Relaxed structures: P63/mcm Sc5Ge3(10-11) on Fddd TiGe2(111)

1 cell of Sc5Ge3(10-11) on 3 of TiGe2(111), with [1-210] along [2-1-1]; the film is strained by +1.8% and −0.3% in the plane and −0.2% along its normal. The learned potential PET-MAD placed the film on the substrate, for up to three pairs of terminations. DFT then relaxed up to 6 Å on each side of the interface, with the rest of the substrate held and the rest of the film rigid, and the same atoms of each slab alone.

The interface (54 Ge, 30 Sc and 18 Ti atoms), relaxed in r2SCAN+rVV10:
102
Lattice="6.2376 4.8769 0 -8.6812 4.8769 0 0 0 38.4" pbc="T T F"
Ge -3.676 2.634 6.88
Ge 1.297 2.634 6.88
Ge -2.411 7.51 6.88
Ge -5.949 5.349 7.521
Ge -0.976 5.349 7.521
Ge 3.997 5.349 7.521
Ti -1.128 2.826 7.945
Ti -4.837 7.703 7.945
Ti 0.136 7.703 7.945
Ti -8.553 4.829 8.832
Ti -3.58 4.829 8.832
Ti 1.393 4.829 8.832
Ge -3.588 2.207 9.329
Ge 1.385 2.206 9.329
Ge -2.323 7.083 9.329
Ge -6.104 4.207 10.133
Ge -1.131 4.207 10.133
Ge 3.841 4.207 10.133
Ge -1.107 1.59 10.482
Ge -4.816 6.467 10.482
Ge 0.157 6.467 10.482
Ge -3.622 3.562 11.496
Ge 1.351 3.561 11.496
Ge -2.357 8.438 11.496
Ti -7.34 5.823 11.779
Ti -2.367 5.823 11.779
Ti 2.606 5.823 11.779
Ti -1.184 2.916 12.726
Ti -4.885 7.764 12.745
Ti 0.118 7.756 12.78
Ge -4.92 5.193 13.076
Ge 0.009 5.187 13.149
Ge 5.031 5.215 13.207
Ge -3.663 2.201 14.036
Ge 1.136 2.201 14.061
Ge -2.453 6.998 14.114
Ge -7.475 4.449 14.342
Ge 2.557 4.465 14.367
Ge -2.315 4.266 14.674
Ge -4.893 6.49 15.347
Ti -5.019 3.858 15.503
Ge 0.034 6.423 15.481
Ti 0.179 3.874 15.768
Ti -3.607 8.76 15.826
Ge -1.201 1.605 16.317
Ti -7.356 5.79 16.492
Ti 2.509 5.945 16.493
Ti -2.577 5.811 16.707
Ge 2.654 3.363 16.948
Ge -1.224 8.059 16.983
Ge -3.57 3.39 17.64
Ge -5.354 4.982 17.868
Ge 0.807 4.983 18.143
Ge -3.901 7.498 18.429
Ge -0.209 0.491 18.618
Sc -1.201 3.252 18.78
Sc 2.015 2.007 19.137
Ge -1.337 6.229 19.115
Sc 3.552 4.915 19.522
Sc -3.721 5.212 19.963
Sc 1.017 7.232 19.983
Ge 1.078 4.099 20.593
Sc -2.271 8.093 20.896
Ge -6.292 4.897 21.082
Sc -0.154 1.629 21.235
Ge -2.732 2.714 21.207
Sc -1.193 4.881 22.019
Sc -5.449 7.223 22.084
Ge 4.708 4.549 22.596
Sc 2.04 5.659 22.659
Ge -0.291 7.253 23.027
Sc -4.282 4.108 23.056
Ge 0.895 3.098 23.525
Sc -7.564 5.082 23.531
Sc -1.542 2.143 24.234
Sc -2.76 6.907 24.151
Ge -5.231 6.005 24.827
Sc 3.215 4.01 24.935
Sc -0.06 4.921 25.305
Ge 2.22 6.711 25.311
Sc -0.101 8.371 25.678
Ge -2.794 9.335 25.795
Sc -3.094 4.183 26.346
Sc 1.129 1.781 26.418
Ge -1.583 6.333 27.047
Sc -4.259 7.289 27.103
Ge 2.071 4.103 27.534
Sc 4.321 5.884 27.526
Sc 1.122 6.799 27.905
Ge -5.373 4.81 28.016
Sc -0.424 3.812 28.549
Sc -1.649 8.773 28.599
Ge -2.842 2.801 29.521
Sc -3.096 5.83 29.453
Sc 2.297 1.92 29.604
Ge 4.54 3.653 29.648
Ge -0.419 6.289 30.188
Sc 2.175 5.122 30.279
Sc -0.718 1.127 30.559
Sc -5.26 3.648 30.664
Ge 0.792 3.088 31.453
Sc -1.527 4.228 31.561

The strained slab of P63/mcm Sc5Ge3(10-11) alone (18 Ge and 30 Sc atoms), relaxed in r2SCAN+rVV10:
48
Lattice="6.2376 4.8769 0 -8.6812 4.8769 0 0 0 25.92" pbc="T T F"
Ge -0.372 0.84 6.511
Sc 2.036 1.977 6.808
Sc -1.127 3.444 6.79
Ge -1.521 6.074 7.022
Sc 3.625 5.054 7.716
Sc -3.805 5.259 7.985
Ge 1.142 4.135 8.223
Sc 0.675 7.069 8.204
Sc -2.417 8.195 8.415
Ge -6.359 4.908 8.752
Ge -2.867 2.755 8.939
Sc -0.112 1.741 9.111
Sc -1.227 4.868 9.829
Sc -5.481 7.256 9.828
Ge 4.71 4.552 10.415
Sc 2.014 5.572 10.526
Ge -0.3 7.184 10.907
Sc -4.293 4.081 10.952
Sc -7.557 4.987 11.292
Ge 0.897 3.027 11.414
Sc -2.788 6.878 11.985
Sc -1.569 2.113 12.068
Ge -5.258 5.975 12.661
Sc 3.188 3.98 12.769
Sc -0.087 4.892 13.139
Ge 2.193 6.682 13.146
Sc -0.128 8.341 13.512
Ge -2.821 9.306 13.629
Sc -3.121 4.153 14.18
Sc 1.101 1.752 14.252
Ge -1.61 6.304 14.881
Sc -4.286 7.26 14.937
Ge 2.044 4.073 15.368
Sc 4.294 5.854 15.36
Sc 1.095 6.77 15.739
Ge -5.4 4.78 15.85
Sc -0.451 3.783 16.383
Sc -1.676 8.744 16.433
Sc -3.123 5.8 17.287
Sc 2.27 1.891 17.438
Ge -2.869 2.772 17.356
Ge 4.513 3.624 17.482
Ge -0.446 6.259 18.022
Sc 2.148 5.092 18.113
Sc -0.745 1.098 18.393
Sc -5.287 3.619 18.498
Ge 0.765 3.059 19.287
Sc -1.554 4.199 19.395

The strained slab of P63/mcm Sc5Ge3(10-11) alone (18 Ge and 30 Sc atoms), relaxed in r2SCAN+rVV10:
48
Lattice="6.2376 4.8769 0 -8.6812 4.8769 0 0 0 25.92" pbc="T T F"
Sc -4.896 3.139 6.501
Ge -2.584 1.984 6.653
Sc -2.384 7.44 7.407
Sc 2.203 4.866 7.551
Sc -1.172 3.999 7.801
Ge -3.767 5.189 7.869
Ge 1.192 2.504 8.384
Sc -1.036 0.797 8.46
Ge 0.046 6.521 8.524
Sc -6.432 4.705 8.601
Sc -3.776 2.699 9.504
Sc -4.994 7.617 9.484
Ge -2.49 8.546 10.068
Sc -2.218 5.673 10.166
Ge -1.272 2.969 10.527
Sc 0.975 4.731 10.563
Sc 1.076 1.275 10.961
Ge -4.931 5.193 11.023
Sc 4.011 5.523 11.624
Sc -0.215 7.928 11.727
Ge 2.537 3.316 12.294
Sc -3.451 7.228 12.411
Sc -3.411 3.78 12.783
Ge -1.133 5.566 12.777
Sc -0.135 2.867 13.154
Ge -8.584 4.863 13.262
Sc -6.114 5.767 13.938
Sc 1.342 5.879 13.855
Ge -2.425 1.907 14.478
Sc 4.018 3.888 14.596
Ge -3.638 6.084 15.021
Sc -1.379 7.843 14.958
Sc -1.331 4.447 15.382
Ge 1.382 3.443 15.508
Sc -0.105 1.248 16.064
Sc -4.57 3.759 16.066
Sc 2.811 5.527 16.778
Ge 0.054 6.507 16.926
Ge -3.436 8.666 17.12
Sc -5.715 7.025 17.444
Ge -2.188 3.046 17.694
Sc -2.633 5.96 17.733
Sc -7.13 4.104 17.978
Sc 0.297 3.96 18.178
Ge -4.832 4.937 18.891
Sc -1.343 0.842 19.093
Sc 1.752 7.167 19.116
Ge 2.525 4.591 19.398

The interface (54 Ge, 30 Sc and 18 Ti atoms), relaxed in r2SCAN+rVV10:
102
Lattice="6.2376 4.8769 0 -8.6812 4.8769 0 0 0 38.4" pbc="T T F"
Ge -3.676 2.634 6.842
Ge 1.297 2.634 6.842
Ge -2.411 7.51 6.842
Ge -5.949 5.349 7.483
Ge -0.976 5.349 7.483
Ge 3.997 5.349 7.483
Ti -1.128 2.826 7.907
Ti -4.837 7.703 7.907
Ti 0.136 7.703 7.907
Ti -8.553 4.829 8.794
Ti -3.58 4.829 8.794
Ti 1.393 4.829 8.794
Ge -3.588 2.207 9.291
Ge 1.385 2.206 9.291
Ge -2.323 7.083 9.291
Ge -6.104 4.207 10.095
Ge -1.131 4.207 10.095
Ge 3.841 4.207 10.095
Ge -1.107 1.59 10.445
Ge -4.816 6.467 10.445
Ge 0.157 6.467 10.445
Ge -3.622 3.562 11.458
Ge 1.351 3.561 11.458
Ge -2.357 8.438 11.458
Ti -7.34 5.823 11.741
Ti -2.367 5.823 11.741
Ti 2.606 5.823 11.741
Ti -4.885 7.79 12.674
Ti 0.096 7.782 12.715
Ti -1.165 2.901 12.753
Ge -4.886 5.167 13.023
Ge 0.028 5.214 13.078
Ge 5.017 5.188 13.183
Ge -3.683 2.229 13.984
Ge 1.16 2.21 14.03
Ge -2.487 7.055 14.06
Ge 2.533 4.457 14.345
Ge -7.438 4.42 14.418
Ge -2.44 4.442 14.472
Ge -5.168 6.638 15.025
Ge 0.029 6.548 15.362
Ti -4.939 3.906 15.506
Ti -0.009 3.909 15.599
Ge -1.165 1.526 15.767
Ti -3.653 8.687 15.769
Ti 2.483 5.912 16.396
Ti -7.32 5.831 16.57
Ti -2.237 5.683 16.747
Ge -1.218 8.123 17.127
Ge -2.51 3.127 17.238
Ge 2.179 3.507 17.236
Ge -4.704 6.035 17.297
Ge 0.353 5.457 17.796
Sc -4.912 3.503 18.535
Ge -0.356 0.619 18.909
Sc 2.343 1.871 19.346
Ge -3.402 5.796 19.424
Sc 2.796 5.265 19.536
Ge 0.405 3.775 19.832
Sc -0.817 6.394 19.95
Ge -7.129 4.244 20.259
Sc -2.168 3.337 20.594
Sc -3.396 8.233 20.888
Ge 1.639 7.222 21.307
Sc -4.936 5.293 21.562
Sc 0.499 1.327 21.916
Ge 2.75 3.139 21.852
Sc 0.425 4.84 22.298
Ge -2.246 5.736 22.369
Sc 3.692 5.438 22.994
Sc -0.717 7.901 23.016
Ge -1.039 2.759 23.612
Sc -3.71 3.693 23.712
Ge -6.047 5.369 24.134
Sc -3.763 7.141 24.141
Sc 1.636 3.207 24.482
Ge 1.403 6.088 24.59
Sc 0.158 0.194 25.183
Sc -1.067 5.184 25.266
Ge 3.925 4.169 25.859
Sc -2.547 2.174 25.967
Ge -3.543 4.875 26.344
Sc 0.416 7.963 26.337
Sc -5.858 6.536 26.689
Ge 0.134 2.616 26.842
Sc -2.606 7.195 27.448
Sc 1.613 4.825 27.456
Ge -7.355 4.504 28.081
Sc 4.908 5.435 28.154
Ge -3.669 2.254 28.57
Sc -1.387 4.065 28.596
Sc -4.673 4.918 28.867
Ge 3.752 2.971 29.047
Sc 0.046 6.901 29.606
Sc 1.231 2.073 29.681
Ge -2.45 5.983 30.279
Sc 2.797 4.953 30.583
Sc -2.459 8.855 30.576
Ge -1.245 1.654 30.752
Sc -3.322 3.439 31.125
Ge -5.993 4.311 31.252
Sc -4.753 6.587 31.616

The strained slab of P63/mcm Sc5Ge3(10-11) alone (18 Ge and 30 Sc atoms), relaxed in r2SCAN+rVV10:
48
Lattice="6.2376 4.8769 0 -8.6812 4.8769 0 0 0 25.92" pbc="T T F"
Sc -4.932 3.641 6.543
Ge -3.67 5.921 6.906
Sc 2.328 1.894 7.02
Ge 0.268 3.699 7.408
Sc 2.514 5.259 7.606
Sc -0.954 6.246 7.613
Ge -7.209 4.25 7.855
Sc -2.201 3.282 8.506
Sc -3.464 8.182 8.594
Ge 1.508 7.271 9.128
Sc -4.999 5.321 9.325
Sc 0.394 1.285 9.565
Ge 2.672 3.092 9.584
Sc 0.352 4.795 10.007
Ge -2.298 5.723 10.078
Sc 3.655 5.396 10.707
Sc -0.785 7.897 10.726
Ge -1.091 2.726 11.35
Sc -3.783 3.693 11.482
Ge -6.102 5.35 11.873
Sc -3.803 7.138 11.87
Sc 1.575 3.177 12.213
Ge 1.342 6.058 12.321
Sc 0.097 0.165 12.914
Sc -1.128 5.154 12.997
Ge 3.864 4.139 13.59
Sc -2.608 2.144 13.698
Ge -3.604 4.846 14.075
Sc 0.355 7.933 14.068
Sc -5.919 6.506 14.42
Ge 0.073 2.586 14.573
Sc 1.552 4.795 15.187
Sc -2.667 7.165 15.179
Ge -7.416 4.474 15.812
Sc 4.847 5.405 15.885
Ge -3.73 2.225 16.3
Sc -1.448 4.035 16.327
Sc -4.734 4.888 16.598
Ge 3.691 2.941 16.778
Sc -0.015 6.872 17.337
Sc 1.17 2.043 17.412
Ge -2.511 5.954 18.01
Sc 2.736 4.923 18.314
Sc -2.52 8.825 18.307
Ge -1.306 1.624 18.483
Sc -3.383 3.41 18.856
Ge -6.054 4.281 18.983
Sc -4.814 6.558 19.347
